Relaxed crystal structures

Al4SbAs3 (P-43m), relaxed in r2SCAN+rVV10:
{"group": "P-43m", "cell": {"a": 5.79}, "sites": [["Al", "4e", 0.2591, 0.2591, 0.2591], ["Sb", "1a", 0, 0, 0], ["As", "3c", 0, 0.5, 0.5]]}

NaAs (P21/c), relaxed in r2SCAN+rVV10:
{"group": "P2_1/c", "cell": {"a": 6.192, "b": 5.814, "c": 11.453, "beta": 116.83}, "sites": [["Na", "4e", 0.2199, 0.1092, 0.3303], ["Na", "4e", 0.2338, 0.6622, 0.5317], ["As", "4e", 0.3117, 0.161, 0.618], ["As", "4e", 0.3179, 0.6072, 0.2891]]}

KMgAs (P4/nmm), relaxed in r2SCAN+rVV10:
{"group": "P4/nmm", "origin": 2, "cell": {"a": 4.531, "c": 7.699}, "sites": [["K", "2c", 0.25, 0.25, 0.3595], ["Mg", "2a", 0.75, 0.25, 0], ["As", "2c", 0.25, 0.25, 0.8081]]}

BAs (F-43m), relaxed in r2SCANh:
{"group": "F-43m", "cell": {"a": 4.773}, "sites": [["B", "4a", 0, 0, 0], ["As", "4c", 0.25, 0.25, 0.25]]}
